Relaxed structures: amorphous Hf76Y18La6 oxynitride with 24% N

A learned potential made each cell by melting and quenching, and DFT then relaxed it at 0 K.

A cell of the glass, with its volume free (Hf28La2N15O47Y7), relaxed in r2SCAN+rVV10:
99
Lattice="10.8144 0 0 0 10.8144 0 0 0 10.8144" pbc="T T T"
N 4.332 9.585 0.289
N 2.278 0.92 0.633
O 6.492 7.995 0.582
O 7.258 0.019 0.659
N 8.752 2.842 0.83
O 3.426 6.429 0.792
O 6.081 3.253 0.95
Hf 4.548 4.618 0.958
N 9.892 10.504 1.13
Hf 10.113 4.541 1.16
O 7.951 5.133 1.438
O 1.953 8.484 1.429
N 0.705 3.093 1.484
O 8.978 7.586 1.635
Hf 5.828 9.658 1.623
Hf 0.478 1.012 1.842
O 0.625 5.958 1.78
Hf 3.034 10.263 1.93
O 4.756 0.646 2.214
O 3.878 3.267 2.34
Hf 7.157 6.784 2.277
O 5.172 6.123 2.531
Hf 7.515 3.265 2.556
Y 0.069 8.044 2.594
Hf 3.257 7.233 2.717
Y 8.501 10.734 2.938
N 4.34 8.912 3.071
Y 1.977 3.774 3.214
O 1.549 10.777 3.209
O 7.021 1.481 3.317
O 7.096 8.909 3.252
O 10.059 1.367 3.48
O 9.113 3.885 3.647
Hf 4.952 2.029 3.844
O 6.006 3.803 3.786
O 2.876 5.601 3.91
O 9.759 9.338 3.998
O 1.767 7.847 4.087
N 7.567 6.343 4.217
O 10.257 6.856 4.665
O 3.187 2.71 4.812
Hf 8.377 8.132 4.925
O 4.622 0.313 4.962
Y 4.938 5.255 5.048
Hf 5.008 9.142 5.017
Hf 9.96 2.44 5.149
N 0.572 4.113 5.088
Hf 9.083 5.295 5.181
Hf 1.366 6.18 5.414
La 1.037 9.803 5.543
O 4.42 7.322 5.578
O 6.873 9.173 5.887
O 5.773 2.287 5.968
O 0.701 1.535 6.11
Hf 2.066 3.297 6.433
N 8.808 1.001 6.537
N 8.787 3.708 6.503
O 9.547 9.056 6.522
N 2.925 5.198 6.648
O 8.372 6.738 6.648
O 3.687 9.576 6.604
N 1.338 7.746 6.874
Hf 4.484 0.8 7.025
O 10.669 5.678 7.122
Hf 7.305 2.421 7.217
O 5.841 5.188 7.151
Hf 3.318 7.468 7.418
Hf 7.913 10.095 7.417
O 3.673 2.653 7.534
Hf 10.185 7.574 7.727
O 6.294 0.465 7.866
O 0.769 10.38 7.887
Hf 10.466 1.141 7.969
O 0.804 2.987 8.233
Hf 6.982 6.506 8.226
Hf 9.862 4.287 8.307
O 5.344 7.791 8.374
Hf 4.359 4.403 8.462
O 8.034 8.302 8.601
O 3.554 0.467 8.796
O 6.139 3.014 8.92
O 8.763 2.55 8.951
O 3.336 6.074 9.018
O 9.007 10.642 9.044
N 8.498 5.453 9.244
O 2.811 8.27 9.342
O 10.67 7.895 9.68
Y 1.953 10.171 9.696
O 0.116 1.298 10.029
N 5.738 5.516 10.076
O 0.259 4.647 10.159
Hf 4.637 7.61 10.229
N 3.446 3.585 10.296
Hf 7.31 4.085 10.272
Hf 1.539 2.816 10.391
Y 1.557 6.618 10.42
La 4.76 1.371 10.571
Y 8.761 8.73 10.632
Hf 8.892 1.074 10.67

A cell of the glass, with its volume free (Hf29La2N15O49Y7), relaxed in r2SCAN+rVV10:
102
Lattice="11.1471 0 0 0 11.1471 0 0 0 11.1471" pbc="T T T"
Y 5.712 2.283 0.406
O 3.094 9.736 0.358
O 6.053 7.364 0.464
O 1.757 2.184 0.587
O 8.927 8.768 0.649
O 1.304 7.929 0.694
N 9.243 0.836 0.827
N 0.626 11.028 0.813
O 6.484 0.195 0.911
O 5.577 4.691 0.989
O 1.181 4.666 1.072
Hf 10.327 5.108 1.191
Hf 11.012 1.873 1.518
O 8.531 6.238 1.586
Y 2.227 6.34 1.918
Hf 1.624 9.554 1.934
O 4.13 2.455 1.995
Hf 6.554 6.2 2.095
O 7.063 2.332 2.322
Hf 7.772 0.41 2.432
O 10.099 3.599 2.575
Hf 9.232 7.963 2.606
O 11.073 6.415 2.702
O 10.938 9.081 2.746
O 4.394 6.116 2.789
O 2.816 10.923 2.887
Hf 4.847 4.04 3.049
O 8.269 9.659 3.152
O 0.993 1.872 3.367
N 6.818 4.68 3.439
O 9.374 1.259 3.465
N 2.393 8.196 3.466
Hf 3.043 1.758 3.558
O 7.098 7.426 3.594
Hf 8.345 3.223 3.659
O 6.394 11.063 3.981
N 2.901 4.024 4.073
Y 0.541 4.159 4.179
Hf 0.481 7.931 4.417
O 4.978 2.663 4.542
O 9.582 7.759 4.634
Hf 6.961 9.232 4.698
Hf 3.117 9.893 4.734
N 9.101 4.859 4.845
Y 3.593 6.704 4.86
O 4.927 8.785 5.014
Y 10.769 0.609 5.092
O 1.267 6.125 5.118
O 1.039 9.933 5.069
O 3.616 0.618 5.15
Hf 7.222 5.764 5.187
O 8.004 2.352 5.524
O 5.257 5.418 5.452
Y 5.983 1.124 5.839
N 11.073 2.832 5.87
Hf 3.978 3.856 6.018
O 7.403 7.614 6.196
Hf 9.239 3.733 6.501
O 0.234 7.858 6.489
O 7.087 10.276 6.479
O 2.828 9.055 6.647
O 9.969 10.16 6.571
O 3.13 5.573 6.831
Hf 9.436 7.278 6.764
O 2.739 2.633 7.016
O 0.891 0.469 7.123
O 7.51 4.763 7.071
N 5.344 2.849 7.254
Hf 1.222 6.049 7.3
Hf 0.945 9.617 7.35
N 10.265 5.514 7.445
Hf 0.854 2.355 7.627
La 5.166 8.971 7.569
O 4.769 0.117 7.698
Hf 8.555 10.028 8.026
O 9.948 2.809 8.391
Hf 4.058 1.806 8.478
N 9.3 8.232 8.512
Hf 6.342 3.995 8.588
O 1.391 7.533 8.592
N 1.242 4.438 8.858
O 6.877 9.294 9.235
O 2.091 1.872 9.313
Hf 10.451 4.612 9.311
O 1.685 10.03 9.314
N 9.526 0.052 9.367
O 6.518 5.909 9.36
O 4.268 7.884 9.598
N 7.193 2.67 9.813
N 4.355 3.837 9.807
Hf 9.022 1.92 10.124
Y 8.115 7.383 10.21
Hf 2.357 8.18 10.156
O 4.272 0.852 10.405
Hf 2.29 3.85 10.534
Hf 4.904 5.883 10.551
O 9.948 6.068 10.568
Hf 2.251 0.411 10.733
O 2.922 6.021 10.926
N 10.294 3.315 11.076
La 5.458 9.717 11.058
Hf 10.01 10.343 11.134

A cell of the glass, with its volume free (Hf28La3N15O47Y6), relaxed in r2SCAN+rVV10:
99
Lattice="11.0078 0 0 0 11.0078 0 0 0 11.0078" pbc="T T T"
O 7.387 7.424 0.005
N 0.883 10.499 0.033
O 4.964 6.01 0.136
N 7.657 0.634 0.225
N 2.462 2.301 0.358
Hf 2.933 4.273 0.444
O 9.759 4.773 0.516
N 10.534 1.9 0.647
Y 8.244 2.735 0.571
Y 9.668 10.651 0.816
O 3.659 10.601 1.245
O 6.857 4.403 1.283
O 1.394 7.873 1.347
O 1.392 4.963 1.427
Hf 3.33 8.59 1.463
O 5.164 1.801 1.586
Hf 8.733 7.608 1.597
O 4.238 4.305 1.842
Hf 10.882 3.582 1.911
O 5.25 8.283 1.942
La 6.194 10.524 2.015
Y 1.667 0.644 2.098
O 8.215 9.404 2.109
Hf 5.371 6.182 2.154
N 7.476 6.42 2.765
Hf 1.148 6.496 2.822
O 3.347 6.76 2.777
N 9.061 2.919 2.904
O 10.381 7.609 2.879
O 10.624 10.836 3.01
Hf 4.655 3.012 3.291
Hf 7.519 4.323 3.311
N 0.782 2.344 3.381
O 10.84 5.053 3.536
O 2.193 9.83 3.458
O 3.35 1.52 3.773
O 6.539 2.366 3.847
O 5.57 4.882 3.843
Hf 10.022 1.541 4.038
Hf 0.097 9.119 4.122
O 3.179 4.131 4.376
O 1.481 7.383 4.642
N 5.473 10.602 4.679
O 9.2 9.201 4.819
Hf 3.401 10.764 4.797
La 7.808 7.323 4.952
Hf 1.834 2.939 5.18
O 8.088 4.827 5.191
Y 3.558 6.228 5.171
O 5.313 7.559 5.381
Hf 6.656 1.081 5.511
Hf 10.154 4.882 5.478
O 8.704 0.767 5.637
O 10.686 2.589 5.739
O 10.005 6.742 5.862
O 2.199 1.052 5.954
N 0.35 9.745 6.044
O 1.08 4.776 6.08
O 5.655 2.618 6.312
Hf 5.486 9.202 6.528
O 7.476 8.857 6.692
Hf 9.262 9.888 6.74
N 3.537 10.07 6.832
Y 0.789 7.487 7.044
O 2.788 3.185 7.114
O 6.066 0.179 7.311
Hf 1.486 10.717 7.339
O 9.444 4.282 7.412
N 2.975 6.386 7.397
La 7.067 4.108 7.488
Y 4.171 1.639 7.608
Hf 9.999 2.317 7.653
O 9.996 8.476 7.989
O 8.112 1.89 8.132
Hf 1.83 4.712 8.064
O 10.905 0.595 8.272
O 5.069 8.322 8.36
O 1.642 9.095 8.555
O 5.82 5.561 8.729
O 8.226 10.118 8.783
N 0.27 3.241 9.01
N 0.521 6.193 8.999
O 8.413 6.229 9.006
O 2.781 0.601 9.126
Hf 4.121 6.59 9.111
Hf 3.697 9.608 9.104
Hf 6.967 0.575 9.305
Hf 8.603 8.211 9.408
O 5.323 2.093 9.459
Hf 10.03 4.969 9.481
O 3.194 4.753 9.564
O 7.859 3.891 9.778
O 5.217 10.579 10.067
Hf 0.88 1.493 10.171
N 3.21 8.13 10.445
Hf 0.877 8.532 10.44
Hf 6.894 5.537 10.461
N 9.872 8.425 10.949
Hf 4.226 1.227 10.971

A cell of the glass, with its volume free (Hf28La2N15O47Y7), relaxed in r2SCAN+rVV10:
99
Lattice="11.0639 0 0 0 11.0639 0 0 0 11.0639" pbc="T T T"
Y 10.934 4.419 0.134
O 9.373 6.098 0.111
O 9.48 2.242 0.291
O 4.843 5.586 0.27
Y 7.097 6.425 0.517
O 8.171 10.853 0.506
Hf 10.539 7.701 0.768
O 7.531 4.214 1.024
O 0.89 6.246 0.989
Hf 1.179 1.259 1.076
N 5.286 10.566 1.172
O 0.978 3.079 1.7
Hf 6.941 9.531 1.674
O 8.655 8.054 1.773
Hf 8.843 1.027 1.968
O 3.494 7.11 2.014
O 10.707 0.395 2.103
O 0.142 8.894 2.374
Hf 4.418 5.414 2.605
O 6.432 6.21 2.613
N 2.269 0.825 2.743
Y 4.055 10.342 2.931
Hf 7.516 4.347 3.086
N 8.185 10.459 3.159
O 7.888 2.28 3.349
O 5.533 3.736 3.32
La 1.569 6.824 3.362
Hf 9.499 8.773 3.52
O 5.887 9.01 3.469
N 2.658 4.592 3.62
Hf 0.878 10.525 3.602
O 5.399 0.732 3.816
Hf 1.821 2.589 3.826
O 10.416 6.869 3.803
O 9.378 4.372 3.883
O 2.363 9.046 3.853
O 4.529 6.192 4.487
N 0.066 1.865 4.69
Hf 5.385 2.416 4.848
Hf 6.262 7.283 4.757
O 8.305 7.829 4.82
Hf 6.859 10.716 4.804
N 7.288 5.412 5.009
N 10.625 9.806 5.097
Hf 9.295 5.991 5.225
N 3.443 2.594 5.362
Y 8.999 2.622 5.391
N 1.909 11.042 5.433
Hf 3.228 4.852 5.668
O 8.387 0.434 5.856
O 2.42 6.965 5.902
Hf 2.132 9.039 5.998
O 6.631 9.19 6.019
Hf 0.103 0.573 6.263
O 5.518 0.785 6.271
O 6.759 2.964 6.379
Hf 3.388 0.745 6.633
O 9.259 4.536 6.746
O 5.903 6.809 6.686
Y 8.922 9.168 6.691
O 3.818 9.728 6.72
N 1.501 4.711 6.81
O 9.814 7.104 6.9
Hf 6.662 4.965 6.993
O 4.68 4.566 7.246
O 10.227 2.15 7.373
O 1.584 1.091 7.701
Hf 10.948 4.043 7.841
Hf 1.669 6.592 7.846
N 1.197 8.646 7.812
Hf 6.154 1.432 8.144
La 5.375 8.512 8.105
O 7.803 8.339 8.41
N 9.71 10.632 8.517
N 4.124 1.186 8.567
Y 9.102 6.519 8.913
O 3.359 6.468 8.957
O 7.979 1.809 9.114
N 6.966 5.365 9.137
O 0.267 5.769 9.057
N 6.265 10.682 9.107
Hf 9.972 1.518 9.352
Hf 2.416 1.949 9.375
O 9.426 4.087 9.385
Hf 0.345 9.638 9.368
O 0.539 2.944 9.53
O 5.794 3.013 9.548
Hf 4.635 4.771 9.457
O 3.039 3.755 9.849
Hf 8.036 9.847 9.751
O 3.883 9.1 10.011
O 9.832 8.495 10.092
Hf 7.67 3.559 10.171
O 0.553 0.456 10.255
Hf 4.569 10.872 10.402
O 6.89 8.484 10.932
O 1.145 8.649 10.941
O 2.938 0.986 11.05
Y 2.937 7.375 11.026

A cell of the glass, with its volume free (Hf28La2N15O47Y7), relaxed in r2SCAN+rVV10:
99
Lattice="11.0298 0 0 0 11.0298 0 0 0 11.0298" pbc="T T T"
O 0.918 4.134 0.043
O 8.233 7.48 0.034
Hf 0.704 10.594 0.269
Hf 3.796 7.436 0.563
O 4.355 0.665 0.671
O 7.132 10.123 0.684
Y 6.505 3.012 0.754
Y 3.072 4.317 0.959
Hf 6.723 6.431 1.004
Hf 0.288 5.743 1.183
Hf 9.566 8.288 1.338
O 0.68 8.9 1.338
Hf 8.483 0.467 1.559
Hf 0.217 2.618 1.557
N 2.149 6.399 1.747
O 4.042 9.021 1.841
Hf 5.525 10.482 1.755
N 1.334 0.466 2.048
O 4.654 3.252 1.984
Hf 3.089 1.504 2.134
O 7.266 4.687 2.077
N 5.016 6.458 2.149
N 10.237 4.284 2.3
N 6.789 1.143 2.425
O 7.949 7.24 2.516
O 9.973 1.379 2.624
N 1.872 3.148 2.611
N 10.505 6.968 2.674
O 9.166 9.835 2.661
Hf 1.43 7.94 3.019
Hf 8.894 5.532 3.343
N 4.133 0.43 3.511
Hf 4.964 8.04 3.498
N 6.265 9.584 3.598
Y 5.402 4.741 3.676
Hf 0.214 0.043 3.843
Y 1.112 4.529 4.204
O 0.236 9.1 4.248
Hf 5.91 0.983 4.306
N 3.154 8.48 4.4
Hf 8.15 9.592 4.384
O 5.88 2.884 4.793
O 7.336 5.145 4.809
O 1.309 6.722 4.837
O 3.339 4.794 4.924
O 9.587 0.007 5.036
O 10.08 5.482 5.037
O 5.196 6.792 5.102
Hf 3.275 10.468 5.227
N 1.535 0.407 5.385
O 8.661 7.991 5.426
Hf 3.198 6.719 5.639
O 7.25 11.017 5.607
Hf 10.648 7.574 5.751
O 9.043 2.927 5.951
O 4.666 0.745 6.164
N 1.08 3.642 6.249
Hf 7.051 3.66 6.316
Hf 8.924 1.05 6.611
Y 3.212 3.059 6.593
Y 6.957 6.97 6.703
Hf 10.361 4.339 6.799
O 0.228 9.038 7.045
O 5.943 9.036 7.147
O 5.235 4.117 7.16
O 3.02 9.795 7.167
O 7.112 1.889 7.329
O 7.996 5.025 7.444
O 10.715 6.374 7.406
Hf 6.096 0.016 7.477
O 2.827 7.204 7.48
Hf 1.133 10.909 7.47
N 10.503 1.066 7.913
O 2.422 1.443 8.313
O 5.288 6.704 8.251
O 8.18 7.617 8.386
Hf 4.243 8.6 8.353
O 8.038 10.832 8.42
O 2.926 3.981 8.66
O 10.533 3.943 8.801
La 0.981 7.766 8.915
Hf 4.925 4.849 9.059
N 4.995 10.589 9.12
Hf 1.207 2.962 9.324
La 8.876 5.765 9.433
O 1.257 10.193 9.433
Hf 9.398 0.753 9.666
Hf 3.979 1.259 9.794
Y 7.287 9.023 9.763
O 5.208 2.807 9.884
O 3.038 8.331 9.97
O 6.632 5.014 10.446
O 3.842 5.68 10.526
O 0.067 1.581 10.653
O 10.663 6.912 10.75
O 5.652 7.836 10.827
O 8.299 1.811 11.011
O 2.559 2.236 10.962
N 9.708 10.24 10.984

A cell of the glass, with its volume free (Hf29La2N15O49Y7), relaxed in r2SCAN+rVV10:
102
Lattice="11.1225 0 0 0 11.1225 0 0 0 11.1225" pbc="T T T"
Hf 1.634 9.555 0.012
Hf 0.949 5.931 0.139
O 7.197 2.733 0.365
O 3.4 8.589 0.431
N 8.512 0.346 0.507
Hf 10.543 1.039 0.537
Hf 7.215 9.582 0.627
O 2.672 0.163 0.793
Hf 3.197 3.824 0.791
O 0.919 7.84 0.79
O 11.01 10.211 0.826
O 9.72 2.949 1.195
Hf 4.658 0.68 1.279
O 5.31 7.059 1.368
O 5.134 4.253 1.604
O 2.448 5.536 1.626
N 8.127 5.149 1.666
O 5.746 10.093 1.816
Y 10.375 8.36 2.043
N 8.14 8.586 2.115
Hf 7.933 1.7 2.178
O 11.002 5.88 2.245
O 3.175 2.35 2.313
O 0.115 1.217 2.424
Hf 6.311 5.713 2.428
O 5.932 1.729 2.514
La 4.036 8.465 2.756
Hf 1.958 0.63 2.869
Hf 9.622 4.434 2.904
O 1.653 9.738 3.012
O 3.932 11.048 3.254
O 8.42 0.12 3.352
Hf 1.578 5.505 3.447
O 8.838 2.685 3.64
Hf 4.805 3.156 3.601
Hf 7.716 9.43 3.934
O 5.46 6.975 4.029
N 6.149 4.521 4.137
O 10.5 8.65 4.141
O 3.213 4.466 4.187
N 2.391 7.14 4.291
N 0.369 4.016 4.393
O 8.928 5.29 4.565
O 1.598 1.035 4.775
Hf 1.401 8.869 4.828
La 10.155 1.155 4.858
O 6.15 10.327 4.94
O 7.916 7.766 5.192
N 4.314 2.012 5.251
Hf 4.321 11.07 5.282
Hf 7.085 5.744 5.488
Hf 4.012 6.076 5.58
Y 2.147 2.978 5.758
O 3.105 9.565 5.753
O 8.816 10.238 5.782
Hf 10.384 4.664 5.971
Hf 9.76 8.229 6.026
O 10.85 6.582 6.255
N 0.401 9.198 6.622
O 7.128 1.801 6.699
O 9.473 2.981 6.66
O 3.811 4.296 6.692
O 5.691 6.638 6.677
O 6.337 4.175 6.757
Hf 7.175 10.946 6.784
O 2.793 6.657 6.977
O 11.036 1.004 7.146
Hf 5.061 2.582 7.075
O 5.089 0.268 7.301
O 8.535 5.478 7.251
N 0.632 4.172 7.565
O 6.47 9.262 7.636
Hf 7.887 3.543 7.801
Y 2.265 8.531 7.947
O 3.107 2.301 8.072
O 9.22 8.16 8.056
Y 7.094 7.305 8.32
Y 10.439 10.322 8.251
Hf 10.886 2.495 8.414
Y 2.656 4.953 8.532
Y 10.671 6.45 8.501
O 8.247 11.091 8.56
O 4.244 8.127 8.841
O 6.216 2.559 8.936
Hf 5.201 9.872 9.057
O 3.19 10.531 9.318
N 9.082 2.703 9.449
O 0.767 9.297 9.403
N 1.5 6.656 9.468
O 7.291 4.912 9.673
Hf 2.71 1.296 9.75
Hf 7.626 1.238 9.99
N 0.623 1.262 9.965
N 4.244 5.17 10.3
N 6.371 8.392 10.258
Hf 5.698 3.77 10.508
O 10.194 5.584 10.493
O 5.895 0.054 10.566
O 1.661 3.993 10.667
Hf 4.557 7.229 10.657
N 4.194 2.244 10.91
Hf 8.749 4.282 11.015
